Relaxed surfaces of HO12ScHf5 (P21/c)

Miller indices refer to the conventional cell with roughly a = 30.4 Å, b = 5.2 Å, c = 5.3 Å, beta = 90.2°. A slab's termination, or an adsorbate's site, needn't be the most stable one. Unless it was free, the lattice is the bulk crystal's, which may come from another functional.

A (21-1) slab (12 H, 60 Hf, 144 O and 12 Sc atoms), relaxed in r2SCAN with the first 116 atoms held:
228
Lattice="7.4197 0 0 0.1282 31.2817 0 0 0 28.5543" pbc="T T F"
H 2.505 0.835 11.809
H 6.449 1.48 11.888
O 2.59 11.268 11.913
O 7.245 0.949 12.016
Hf 6.422 5.023 11.986
O 5.184 21.663 11.999
Hf 1.585 15.416 12.058
Hf 4.179 25.81 12.145
O 4.436 4.228 12.311
Hf 2.41 5.096 12.286
O 5.647 6.898 12.303
O 0.681 3.678 12.41
O 5.702 9.428 12.425
O 3.239 14.078 12.438
O 7.054 14.612 12.414
Hf 4.99 15.49 12.362
O 0.821 17.292 12.403
Hf 0.165 25.884 12.449
O 0.702 6.214 12.469
Hf 3.951 8.016 12.501
O 1.887 8.894 12.45
O 3.294 16.608 12.547
O 4.481 19.288 12.535
O 0.877 19.822 12.512
O 5.833 24.472 12.525
O 2.228 25.006 12.499
O 3.413 27.686 12.481
O 3.435 30.222 12.54
Hf 6.545 18.41 12.588
O 5.888 27.002 12.647
O 7.099 29.673 12.638
Hf 1.705 28.804 12.663
Hf 7.356 8.09 12.805
O 4.162 1.669 12.934
Hf 2.531 18.484 12.891
O 6.351 12.238 12.951
O 1.525 22.632 13.037
Hf 5.114 28.877 12.964
H 4.958 1.138 13.062
H 1.482 1.784 13.141
O 3.202 6.506 13.675
Hf 2.189 10.656 13.818
O 5.788 16.902 13.758
O 0.976 27.292 13.845
Hf 4.783 21.05 13.904
Sc 7.232 0.003 14.016
O 1.501 1.44 14.042
Hf 5.595 10.729 14.121
Sc 4.568 3.416 14.24
O 2.547 4.123 14.246
O 6.292 4.675 14.158
O 3.844 9.317 14.197
O 0.238 9.851 14.173
O 1.426 12.531 14.162
Hf 0.769 21.124 14.207
O 4.02 22.926 14.248
Sc 3.221 0.076 14.315
O 3.898 11.847 14.306
Hf 7.149 13.649 14.347
O 5.085 14.528 14.295
O 1.481 15.061 14.271
O 6.437 19.712 14.283
O 2.832 20.246 14.26
O 5.37 30.65 14.308
O 6.492 22.242 14.393
Hf 2.323 24.044 14.433
O 0.26 24.922 14.381
O 4.074 25.456 14.357
O 1.626 30.098 14.396
O 6.288 2.051 14.512
Sc 0.558 3.488 14.539
O 6.942 7.481 14.709
Hf 3.135 13.723 14.651
Hf 5.729 24.117 14.737
O 2.13 17.871 14.796
O 4.716 28.267 14.88
H 6.307 1.708 15.414
H 2.832 2.353 15.493
O 6.393 12.141 15.518
O 3.627 1.822 15.62
Hf 2.804 5.896 15.59
O 1.567 22.535 15.604
Hf 5.387 16.289 15.663
Hf 0.562 26.683 15.749
O 0.818 5.101 15.916
Hf 6.212 5.969 15.891
O 2.03 7.771 15.907
O 4.483 4.551 16.014
O 2.085 10.301 16.03
O 7.041 14.951 16.042
O 3.437 15.485 16.019
Hf 1.373 16.363 15.966
O 4.624 18.165 16.008
O 4.505 7.087 16.073
Hf 0.334 8.889 16.106
O 5.689 9.767 16.055
O 0.864 20.161 16.14
O 4.679 20.695 16.116
O 2.216 25.345 16.129
O 6.031 25.879 16.104
Hf 3.967 26.757 16.053
O 7.216 28.559 16.085
O 7.237 31.095 16.145
O 7.096 17.481 16.151
Hf 2.928 19.283 16.193
O 3.482 30.545 16.243
O 2.271 27.875 16.252
Hf 5.508 29.677 16.268
Hf 3.738 8.963 16.41
O 0.545 2.542 16.539
Hf 6.333 19.357 16.496
O 2.734 13.11 16.555
O 5.328 23.505 16.641
Hf 1.496 29.75 16.569
H 1.34 2.011 16.666
H 5.285 2.657 16.745
O 6.825 5.927 7.543
H 0.23 0.775 8.467
O 0.705 3.46 8.61
Hf 2.598 4.328 8.634
O 4.319 5.647 8.586
O 4.299 3.168 8.677
Hf 6.088 4.498 8.667
O 1.881 6.173 8.665
O 5.574 8.331 8.839
O 1.872 8.608 8.828
Hf 0.082 7.265 8.875
Hf 3.535 7.419 9.242
O 7.369 0.765 9.385
O 2.553 11.52 9.379
O 5.163 21.835 9.485
H 5.626 0.861 9.552
O 4.854 0.748 10.14
O 6.783 5.781 10.079
Hf 5.794 9.769 10.349
Hf 1.803 10.005 10.396
O 0.045 11.078 10.433
Sc 0.69 2.481 10.508
O 2.48 3.872 10.534
O 5.078 11.652 10.47
O 6.19 3.35 10.584
O 7.452 8.506 10.642
O 3.835 9.034 10.62
O 1.344 13.91 10.65
O 2.658 19.056 10.642
O 6.507 19.526 10.642
Hf 0.998 20.249 10.573
Hf 4.474 20.342 10.614
O 2.707 21.559 10.631
O 0.284 22.11 10.555
Sc 3.591 30.502 10.584
Hf 3.307 12.748 10.725
O 5.096 14.095 10.708
O 3.968 24.333 10.706
O 1.651 29.869 10.725
Sc 7.13 30.372 10.746
Sc 4.216 2.62 10.786
Hf 5.884 23.16 10.784
O 0.244 24.521 10.78
O 5.261 29.427 10.807
O 2.455 1.266 10.939
O 3.191 6.612 11.056
Hf 6.722 12.94 11.076
Hf 1.908 23.369 11.166
O 5.729 16.997 11.333
O 0.871 27.395 11.404
O 7.052 7.378 17.152
Hf 6.022 11.443 17.394
O 2.102 17.781 17.404
O 4.738 28.163 17.5
O 5.336 2.228 17.616
Hf 1.118 21.901 17.607
O 2.658 5.353 17.75
Hf 2.016 11.633 17.743
Sc 3.574 0.881 17.757
Sc 0.789 4.409 17.809
O 6.267 4.907 17.83
O 0.228 10.286 17.761
O 3.979 10.469 17.822
O 1.492 15.352 17.844
O 5.293 15.874 17.824
O 2.798 20.53 17.882
O 6.61 21.033 17.889
O 4.083 25.757 17.931
O 0.489 26.306 17.913
O 1.603 0.152 17.965
Sc 7.1 1.022 18.038
Sc 4.326 4.279 17.97
O 0.245 12.728 17.998
O 5.277 13.303 18.039
Hf 4.667 22.089 17.999
O 0.459 23.78 17.999
O 5.435 30.907 18.021
Hf 3.519 14.38 18.078
Hf 6.951 14.614 18.121
Hf 6.136 24.873 18.089
O 2.836 23.076 18.199
Hf 2.144 25.017 18.21
O 2.932 2.751 18.402
O 6.03 18.59 18.389
O 1.115 29.019 18.479
H 2.164 2.636 18.995
O 2.769 12.862 19.091
O 0.424 2.735 19.168
Hf 1.793 16.975 19.227
O 5.435 23.418 19.196
Hf 4.38 27.387 19.319
O 3.445 15.78 19.646
O 7.177 16.048 19.627
Hf 5.253 17.127 19.591
O 3.463 18.228 19.703
O 1.019 21.237 19.722
O 6.06 26.222 19.701
O 2.349 26.457 19.715
Hf 0.414 27.543 19.688
Hf 6.661 19.9 19.806
Hf 2.723 20.069 19.798
O 4.643 20.817 19.804
O 7.084 0.057 19.942
O 3.485 0.352 19.887
O 1.036 18.744 19.946
O 6.026 28.632 19.935
O 3.59 29.158 19.941
Hf 1.825 30.312 19.885
Hf 5.314 30.477 19.925
H 0.137 2.726 20.084
O 5.921 18.447 20.922
O 1.104 28.876 21.016

A (011) slab (12 H, 60 Hf, 144 O and 12 Sc atoms), relaxed in r2SCAN with the first 101 atoms held:
228
Lattice="7.4197 0 0 -0.0567 30.4031 0 0 0 28.0167" pbc="T T F"
Hf 6.422 3.714 11.689
Hf 2.743 16.583 11.74
O 4.162 0.231 11.815
O 0.681 2.307 11.782
O 4.436 2.864 11.817
H 4.901 30.088 11.813
O 0.096 9.8 11.853
O 5.043 10.498 11.875
O 0.679 17.449 11.897
O 1.382 19.882 11.939
H 1.482 0.293 12.043
Hf 2.41 3.713 11.998
O 4.494 17.973 12.001
Hf 6.148 16.583 12.052
Hf 3.347 11.541 12.32
O 0.702 4.756 12.441
O 5.647 5.46 12.442
O 1.283 12.406 12.477
O 1.985 14.84 12.519
Sc 7.175 28.759 12.471
Hf 6.752 11.54 12.632
O 5.098 12.931 12.581
O 4.531 25.622 12.595
O 1.441 27.516 12.559
O 5.185 28.073 12.604
Sc 3.165 28.758 12.779
O 1.444 30.148 12.837
Hf 3.951 6.499 12.899
O 1.887 7.364 13.058
O 2.59 9.798 13.099
O 2.031 22.487 13.115
Hf 0.377 23.877 13.064
Hf 7.356 6.499 13.212
O 5.702 7.889 13.16
O 5.143 20.578 13.177
O 5.846 23.012 13.218
O 6.288 0.228 13.439
Hf 3.782 23.877 13.377
Sc 4.568 1.618 13.497
Hf 0.981 18.836 13.644
O 2.547 2.303 13.672
O 6.292 2.86 13.717
O 3.202 4.754 13.681
O 2.635 17.445 13.695
Sc 0.558 1.617 13.805
O 5.747 15.536 13.757
O 6.45 17.97 13.799
O 2.086 24.916 13.834
O 7.031 25.62 13.835
Hf 4.386 18.835 13.956
Hf 1.585 13.794 14.224
H 6.25 30.083 14.233
O 6.351 10.494 14.337
O 3.239 12.403 14.275
Hf 5.323 26.663 14.278
O 7.054 12.927 14.379
O 2.69 19.878 14.401
O 0.217 20.576 14.423
H 2.832 0.289 14.463
Hf 4.99 13.793 14.536
O 3.297 27.512 14.459
O 7.052 28.069 14.494
O 3.57 30.145 14.461
Hf 1.311 26.662 14.587
Hf 2.189 8.751 14.804
O 6.942 5.456 14.917
O 3.844 7.361 14.855
Hf 5.941 21.619 14.868
O 0.238 7.885 14.959
O 3.294 14.836 14.981
O 0.821 15.534 15.004
O 3.877 22.484 15.026
Hf 5.595 8.751 15.116
O 0.271 23.008 15.129
O 4.593 24.914 15.067
Hf 1.926 21.618 15.18
Hf 2.804 3.707 15.398
Hf 6.545 16.576 15.449
O 0.545 0.224 15.524
O 4.483 2.3 15.491
O 0.818 2.857 15.526
H 1.284 30.081 15.522
O 3.898 9.793 15.562
O 1.426 10.492 15.583
O 4.481 17.442 15.606
O 5.184 19.876 15.648
Hf 6.212 3.706 15.707
O 0.877 17.966 15.709
H 5.285 0.286 15.752
Hf 2.531 16.576 15.761
Hf 7.149 11.534 16.029
O 4.505 4.75 16.15
O 2.03 5.453 16.15
O 5.085 12.4 16.186
O 5.788 14.833 16.228
Sc 3.557 28.752 16.179
Hf 3.135 11.534 16.341
O 1.481 12.924 16.289
O 0.913 25.615 16.303
O 5.243 27.509 16.267
O 1.568 28.066 16.313
H 0.241 0.478 7.234
O 6.831 5.688 7.566
O 4.288 2.752 8.009
O 0.687 3.023 8.008
O 7.377 0.242 8.119
H 5.549 0.311 8.245
Hf 2.567 3.874 8.234
Hf 6.085 4.054 8.312
O 4.305 5.174 8.48
O 1.867 5.63 8.736
O 4.769 0.105 8.789
O 0.714 25.574 8.88
O 1.454 28.187 8.894
O 5.091 27.873 8.968
Sc 6.933 28.753 9.084
Sc 3.346 28.929 9.052
Hf 0.081 6.665 9.205
O 5.584 7.712 9.409
O 5.683 22.682 9.407
O 1.868 7.929 9.471
O 1.289 20.468 9.458
O 2.098 23.116 9.489
Sc 0.655 1.64 9.634
Hf 3.532 6.701 9.585
Hf 4.022 23.86 9.663
Hf 0.048 23.96 9.715
O 2.425 0.385 9.828
Sc 4.222 1.771 9.874
O 6.18 2.464 9.91
O 6.248 17.624 9.927
O 2.464 3.001 9.984
O 6.765 4.919 10.002
O 3.306 25.716 9.983
O 1.933 15.503 10.13
O 2.711 18.066 10.143
O 5.715 25.05 10.088
Hf 4.614 18.81 10.208
Hf 0.643 18.826 10.291
Hf 1.502 26.651 10.403
O 6.832 12.539 10.558
O 3.908 20.679 10.555
H 2.677 0.136 10.733
O 2.552 10.542 10.715
O 3.323 13.05 10.71
O 6.322 19.933 10.747
O 7.051 30.191 10.681
H 6.306 0.31 10.787
Hf 5.226 13.749 10.775
Hf 4.973 26.771 10.831
O 6.974 27.546 10.753
O 3.237 28.092 10.831
Hf 1.29 13.852 10.859
Hf 2.054 21.556 10.944
O 3.196 5.477 11.158
O 0.003 7.356 11.201
Hf 5.807 8.704 11.241
O 4.487 15.594 11.25
O 3.862 7.91 11.318
O 6.91 14.908 11.273
O 0.108 22.49 11.328
Hf 1.842 8.893 11.364
Hf 5.611 21.663 11.434
O 3.906 23.053 11.442
O 0.772 24.946 11.362
O 5.28 30.084 16.502
Sc 7.043 28.838 16.594
Hf 0.289 6.369 16.656
O 5.688 7.348 16.701
Hf 3.742 6.55 16.776
O 2.12 7.895 16.815
O 5.825 22.443 16.812
Hf 4.129 23.844 16.783
O 6.315 9.791 16.852
O 1.586 20.559 16.897
O 2.206 23.018 16.922
Sc 0.814 1.714 17.198
O 2.895 0.032 17.267
Sc 4.327 1.578 17.328
O 6.276 2.197 17.317
O 7.026 4.706 17.312
Hf 0.245 23.933 17.271
O 2.664 2.693 17.364
O 6.431 17.382 17.389
Hf 4.744 18.789 17.378
O 2.211 15.476 17.472
O 2.817 17.948 17.501
O 3.403 25.556 17.491
O 5.827 24.825 17.678
Hf 0.866 18.885 17.868
Hf 1.672 26.639 17.935
H 2.152 30.114 17.879
O 2.854 10.332 18.008
O 7.042 12.297 17.974
Hf 5.336 13.681 17.992
Hf 5.118 26.691 18.035
O 3.402 12.803 18.102
O 0.378 30.215 18.135
O 6.449 19.784 18.221
O 4.025 20.473 18.161
O 7.017 27.524 18.222
O 3.472 27.844 18.349
Hf 6.018 8.572 18.436
Hf 1.491 13.788 18.483
Hf 2.278 21.586 18.542
O 0.251 7.34 18.556
O 3.967 7.549 18.605
Hf 5.72 21.645 18.595
Hf 2.054 8.617 18.815
O 7.056 14.686 18.815
O 4.632 15.372 18.772
O 0.223 22.387 18.753
O 1.007 25.027 18.778
O 4.061 22.822 18.862
H 0.043 29.975 19.001
Hf 2.89 16.504 19.112
O 0.274 9.688 19.182
Hf 6.336 16.555 19.159
O 0.833 17.312 19.32
O 4.681 17.741 19.419
O 1.616 19.956 19.375
O 5.27 10.094 19.594
Hf 3.479 11.241 19.698
Hf 6.955 11.428 19.738
O 1.455 12.183 19.93
O 5.247 12.573 19.918
O 2.211 14.887 19.965
O 2.716 9.589 20.439

A (111) slab (12 H, 60 Hf, 144 O and 12 Sc atoms), relaxed in r2SCAN with the first 76 atoms held:
228
Lattice="7.4197 0 0 3.5607 30.6351 0 0 0 25.0648" pbc="T T F"
H 8.518 29.584 11.181
O 7.723 30.126 11.249
O 3.14 4.758 11.28
O 2.549 9.829 11.314
O 1.945 14.904 11.349
O 7.462 6.657 11.449
O 8.76 19.98 11.383
O 8.148 25.057 11.416
O 0.681 1.556 11.467
Hf 6.422 2.964 11.545
O 6.856 11.732 11.484
O 6.252 16.807 11.519
H 5.043 30.161 11.483
O 4.436 2.105 11.569
O 3.855 7.165 11.615
Hf 5.807 8.043 11.567
Hf 5.202 13.118 11.601
Hf 4.598 18.194 11.636
O 5.648 21.882 11.553
O 5.058 26.941 11.61
O 3.252 12.24 11.65
O 2.647 17.315 11.685
O 9.463 22.39 11.718
Hf 3.995 23.268 11.67
O 8.803 27.488 11.722
Sc 3.372 28.186 11.673
Hf 2.41 2.926 11.852
Hf 1.792 8.005 11.877
Hf 8.608 13.08 11.911
Hf 8.003 18.155 11.946
Hf 7.399 23.23 11.981
Sc 6.782 28.148 11.978
O 5.062 29.521 12.205
O 0.702 3.908 12.418
O 7.516 8.986 12.445
O 5.647 4.606 12.504
O 6.911 14.061 12.479
O 6.307 19.136 12.514
O 5.043 9.676 12.551
O 4.439 14.751 12.586
O 3.835 19.827 12.62
O 5.703 24.206 12.561
O 3.228 24.905 12.647
O 9.849 29.927 12.86
Sc 4.568 0.664 13.087
Hf 3.951 5.583 13.084
Hf 3.347 10.657 13.119
Hf 2.743 15.732 13.154
Hf 9.558 20.808 13.188
Hf 8.94 25.887 13.212
O 2.547 1.324 13.343
O 1.887 6.422 13.347
Sc 0.558 0.627 13.392
Hf 7.356 5.544 13.394
Hf 6.752 10.619 13.429
O 8.703 11.497 13.38
O 8.099 16.573 13.414
O 7.495 21.648 13.449
O 6.292 1.871 13.455
O 5.702 6.93 13.511
O 5.098 12.005 13.546
Hf 6.148 15.694 13.463
Hf 5.544 20.77 13.498
Hf 4.929 25.849 13.52
O 6.914 26.708 13.496
O 3.202 3.755 13.649
O 4.494 17.08 13.581
O 3.889 22.156 13.615
O 3.25 27.256 13.597
H 9.868 29.287 13.582
O 2.59 8.832 13.682
O 1.985 13.908 13.716
O 8.801 18.983 13.751
O 8.21 24.055 13.785
O 7.188 29.321 13.816
H 6.393 29.863 13.884
H 0.264 0.223 6.742
O 6.705 5.098 7.58
O 6.114 10.184 7.607
O 5.51 15.262 7.643
O 10.87 30.525 7.559
O 4.233 2.257 7.653
O 4.909 20.34 7.676
O 4.314 25.441 7.719
O 0.694 2.556 7.821
O 3.666 7.276 7.769
O 3.055 12.355 7.803
O 2.451 17.433 7.841
H 9.078 30.605 7.76
O 7.508 7.694 7.932
O 9.283 22.517 7.883
O 6.903 12.777 7.968
O 6.301 17.855 8.004
O 5.707 22.937 8.04
O 8.703 27.634 8.038
Hf 2.594 3.366 8.117
O 5.049 28.025 8.058
Hf 6.034 3.404 8.212
Hf 2.01 8.421 8.172
Hf 5.451 8.476 8.234
Hf 8.823 13.502 8.207
Hf 8.219 18.582 8.244
Sc 6.988 28.689 8.236
Hf 4.844 13.554 8.269
Hf 4.242 18.634 8.306
Hf 7.631 23.66 8.286
Sc 10.512 28.559 8.291
O 8.363 30.24 8.312
Hf 3.65 23.742 8.355
O 1.892 5.166 8.699
O 4.314 4.413 8.798
O 3.705 9.515 8.762
O 1.282 10.214 8.767
O 3.101 14.595 8.794
O 8.098 15.295 8.804
O 2.5 19.673 8.831
O 7.498 20.377 8.833
O 6.912 25.457 8.834
O 9.323 24.764 8.883
Hf 7.479 6 9.218
Hf 6.87 11.073 9.242
O 5.932 30.427 9.215
Sc 0.648 1.09 9.272
Hf 6.265 16.151 9.276
Hf 5.664 21.235 9.305
Hf 5.105 26.333 9.363
Sc 4.163 1.069 9.65
O 6.128 1.751 9.647
Hf 3.598 6.035 9.707
O 5.523 6.848 9.674
Hf 2.991 11.108 9.731
O 4.915 11.932 9.707
O 4.312 17.01 9.744
O 2.468 2.343 9.774
O 1.902 7.416 9.85
Hf 2.388 16.188 9.764
Hf 9.211 21.27 9.795
O 3.713 22.096 9.784
Hf 8.585 26.393 9.813
O 10.574 27.167 9.823
H 5.669 29.749 9.847
O 8.721 12.492 9.883
O 8.117 17.571 9.92
O 6.819 4.18 9.951
O 6.155 9.283 9.991
O 5.549 14.362 10.028
O 7.517 22.645 9.959
O 6.854 27.722 9.951
O 4.948 19.441 10.064
O 4.385 24.523 10.108
O 10.7 29.765 10.08
H 9.949 30.344 10.25
H 4.962 29.104 14.815
O 6.966 4.289 14.956
O 6.402 9.371 15.001
O 5.802 14.45 15.037
O 4.21 29.683 14.985
O 4.496 1.09 15.114
O 3.834 6.168 15.105
O 3.233 11.241 15.145
O 5.195 19.529 15.074
O 4.531 24.633 15.114
O 0.776 1.646 15.242
O 2.629 16.321 15.182
O 9.448 21.396 15.215
H 9.241 29.698 15.218
Hf 2.765 2.419 15.252
O 7.637 6.717 15.281
Hf 2.14 7.543 15.27
O 7.039 11.802 15.321
Hf 1.543 12.625 15.301
Hf 8.359 17.704 15.334
O 8.882 26.469 15.291
O 6.435 16.881 15.358
O 5.827 21.964 15.391
Hf 7.753 22.778 15.357
O 5.222 27.061 15.417
Sc 7.187 27.744 15.415
Hf 6.245 2.48 15.702
Hf 5.687 7.578 15.76
Hf 5.085 12.661 15.789
Hf 4.48 17.739 15.823
Hf 3.872 22.813 15.847
Sc 3.283 27.723 15.793
O 8.978 29.021 15.85
O 4.439 3.356 16.231
O 2.027 4.048 16.182
O 3.852 8.435 16.231
O 1.43 9.139 16.234
O 3.253 13.518 16.261
O 8.249 14.217 16.27
O 2.648 18.598 16.297
O 7.645 19.298 16.303
O 7.037 24.4 16.267
O 9.458 23.647 16.366
Hf 7.701 5.07 16.71
Sc 4.362 0.123 16.828
Sc 0.839 0.254 16.774
Hf 3.719 5.153 16.779
Hf 3.131 10.23 16.821
Hf 7.108 10.178 16.758
Hf 6.506 15.258 16.795
Hf 5.899 20.336 16.831
O 6.548 29.207 16.752
Hf 2.527 15.311 16.857
Hf 9.34 20.391 16.893
Hf 5.316 25.408 16.852
Hf 8.757 25.446 16.947
O 6.302 0.788 17.007
O 2.647 1.179 17.027
O 5.643 5.876 17.025
O 5.05 10.957 17.061
O 4.447 16.036 17.097
O 3.842 21.119 17.133
O 2.068 6.296 17.181
O 1.479 11.38 17.224
O 3.237 26.256 17.244
O 7.036 3.371 17.346
O 8.295 16.458 17.262
O 7.684 21.537 17.296
H 5.833 28.842 17.305
O 6.442 8.472 17.388
O 5.84 13.55 17.422
O 7.117 26.556 17.412
O 5.236 18.629 17.458
O 4.645 23.714 17.484
O 4.041 28.923 17.506
H 3.667 28.59 18.323

A (201) slab (12 H, 60 Hf, 144 O and 12 Sc atoms), relaxed in r2SCAN with the first 107 atoms held:
228
Lattice="5.1807 0 0 0 32.2317 0 0 0 30.6665" pbc="T T F"
O 4.047 5.762 11.847
Hf 0.216 9.423 11.757
O 1.256 18.666 11.832
O 3.461 22.027 11.948
O 0.87 26.703 12.152
O 1.724 10.712 12.274
O 3.845 30.065 12.269
O 3.925 14.077 12.397
Sc 0.215 3.994 12.468
Sc 2.805 7.469 12.51
Hf 2.372 20.383 12.523
Hf 4.963 23.312 12.455
O 1.334 29.618 12.581
O 4.314 0.752 12.704
O 1.255 13.631 12.709
O 3.461 16.992 12.826
O 0.871 21.668 13.03
O 1.456 5.702 13.131
O 3.846 25.029 13.146
Hf 2.806 2.041 13.221
O 3.918 9.063 13.295
Hf 4.963 18.277 13.333
Hf 0.218 31.335 13.272
Hf 2.372 15.348 13.4
H 0.9 6.405 13.486
O 1.271 8.557 13.533
O 1.334 24.583 13.459
O 4.31 27.945 13.576
O 3.451 11.964 13.711
O 1.729 0.382 13.772
O 0.87 16.632 13.907
O 3.91 3.789 13.95
H 4.281 5.94 13.997
O 3.847 19.994 14.024
Hf 0.218 26.3 14.15
Hf 2.808 29.23 14.083
O 1.263 3.282 14.188
Hf 4.962 13.242 14.211
Hf 2.374 10.305 14.262
O 1.334 19.548 14.337
O 3.724 6.644 14.352
O 4.31 22.909 14.453
O 1.72 27.585 14.657
O 0.866 11.593 14.779
O 3.926 30.946 14.774
O 3.846 14.959 14.902
Sc 2.375 4.876 14.973
Sc 4.966 8.351 15.015
Hf 0.218 21.265 15.028
Hf 2.808 24.194 14.961
O 1.256 30.5 15.086
O 3.457 1.634 15.209
O 1.335 14.513 15.214
O 4.31 17.874 15.331
O 1.72 22.55 15.535
O 1.134 6.583 15.636
Hf 4.965 2.923 15.726
O 3.925 25.911 15.651
O 3.853 9.945 15.8
Hf 2.808 19.159 15.838
Hf 2.372 32.217 15.777
Hf 0.218 16.229 15.905
H 1.69 7.287 15.991
O 1.32 9.439 16.038
O 1.256 25.465 15.964
O 3.461 28.827 16.081
O 4.32 12.845 16.217
O 0.861 1.264 16.277
O 1.72 17.514 16.412
O 3.861 4.671 16.455
H 3.491 6.822 16.502
O 3.925 20.876 16.529
Hf 4.963 30.111 16.588
O 1.327 4.164 16.693
Hf 2.809 14.124 16.716
Hf 2.372 27.182 16.655
Hf 0.216 11.187 16.768
O 1.256 20.43 16.842
O 4.047 7.526 16.857
O 3.461 23.791 16.958
O 0.87 28.467 17.162
O 1.724 12.475 17.284
O 3.845 31.828 17.279
O 3.925 15.841 17.407
Sc 0.215 5.758 17.478
Sc 2.805 9.233 17.52
Hf 2.372 22.147 17.533
Hf 4.963 25.076 17.466
O 1.334 31.382 17.591
O 4.314 2.516 17.714
O 1.255 15.394 17.719
O 3.461 18.756 17.837
O 0.871 23.432 18.04
O 1.456 7.465 18.141
Hf 2.806 3.804 18.231
O 3.846 26.793 18.156
Hf 0.218 0.867 18.282
O 3.918 10.827 18.305
Hf 4.963 20.04 18.343
Hf 2.372 17.111 18.41
H 0.9 8.169 18.496
O 1.271 10.32 18.543
O 1.334 26.347 18.469
O 4.31 29.709 18.586
O 3.451 13.727 18.722
O 1.729 2.146 18.782
H 4.281 7.704 19.007
H 1.298 3.154 7.421
O 4.452 31.09 7.522
O 1.622 28.253 7.629
O 3.42 15.205 7.652
O 1.851 3.837 7.802
O 1.068 12.381 7.751
Sc 2.425 5.744 8.228
Hf 3.211 0.122 8.446
O 3.723 7.204 8.442
O 1.225 7.259 8.445
O 4.212 26.058 8.363
Hf 0.42 29.627 8.367
O 3.594 10.266 8.524
Hf 2.271 13.751 8.501
O 1.47 23.248 8.505
Hf 4.655 16.484 8.569
H 4.722 4.185 8.721
O 1.816 30.933 8.837
O 4.153 1.863 8.939
O 0.876 15.064 8.979
Hf 2.841 27.347 8.986
Hf 5.067 11.46 9.132
O 3.681 18.193 9.075
O 4.075 4.733 9.185
Hf 0.233 24.619 9.212
O 1.596 1.384 9.262
Hf 2.582 8.714 9.277
O 1.017 17.876 9.338
O 4.119 21.161 9.251
O 3.999 29.035 9.603
O 1.591 25.942 9.695
Sc 2.634 3.022 9.767
O 0.999 9.929 9.766
O 3.855 13.145 9.751
Sc 5.059 6.69 9.853
Hf 2.652 22.344 9.892
Hf 5.105 19.557 9.971
O 1.541 5.079 10.169
O 1.298 28.802 10.176
O 3.831 31.87 10.217
O 1.35 12.857 10.286
O 4.008 15.953 10.327
O 1.534 20.794 10.493
O 3.859 24.097 10.509
Hf 0.031 1.231 10.671
Hf 2.567 17.486 10.744
O 3.909 8.251 10.798
Hf 2.406 30.424 10.832
H 1.872 5.661 10.866
Hf 0.19 14.454 10.949
O 1.209 23.774 11.02
O 3.495 27.01 11.039
O 1.365 7.74 11.05
O 4.343 11.095 11.187
O 1.063 31.803 11.35
O 3.97 2.892 11.411
H 3.504 5.054 11.476
O 1.564 15.82 11.451
O 3.867 19.141 11.518
O 1.419 2.556 11.635
Hf 4.97 28.307 11.558
Hf 2.824 12.326 11.695
Hf 2.375 25.406 11.658
O 3.944 5.501 18.931
O 0.853 18.421 18.948
O 3.782 21.714 19.009
Hf 2.799 30.983 19.079
O 1.309 4.979 19.19
Hf 4.949 15.047 19.168
Hf 0.201 28.087 19.18
Hf 2.514 12.017 19.318
O 1.235 21.293 19.354
O 4.121 24.592 19.406
O 3.967 0.375 19.72
O 1.688 29.368 19.703
O 3.997 8.24 19.757
O 1.066 13.536 19.755
O 3.831 16.678 19.825
Hf 2.761 25.953 19.917
Sc 2.429 6.551 20.117
Hf 5.124 22.923 20.111
O 1.308 0.048 20.219
O 3.583 3.311 20.216
Sc 5.118 10.227 20.196
O 1.315 16.371 20.349
O 4.123 19.645 20.394
O 1.361 24.483 20.538
O 3.886 27.559 20.573
Hf 5.166 4.521 20.706
Hf 2.492 1.773 20.838
O 1.39 8.506 20.762
O 4.061 11.835 20.758
Hf 2.504 20.875 20.883
O 1.445 11.351 21.046
Hf 0.088 18.104 20.983
O 3.587 30.428 21.045
O 1.189 27.327 21.14
H 2.028 9.073 21.214
O 4.316 14.54 21.163
O 1 2.952 21.443
O 1.102 6.039 21.546
O 3.786 5.99 21.512
O 3.566 22.568 21.503
Hf 4.935 31.754 21.528
Hf 0.486 13.082 21.551
Hf 2.89 15.816 21.618
O 1.534 19.291 21.643
Sc 4.973 7.502 21.737
O 1.049 22.241 21.787
Hf 2.344 29.016 21.757
O 3.401 25.372 21.894
O 3.683 0.88 22.234
O 4.355 9.381 22.173
Hf 1.992 23.956 22.3
O 4.083 17.194 22.364
Hf 4.773 26.705 22.372
O 0.971 30.316 22.367
H 3.803 10.069 22.545
O 1.758 14.339 22.452
O 3.562 28.082 23.105
O 0.756 25.24 23.202
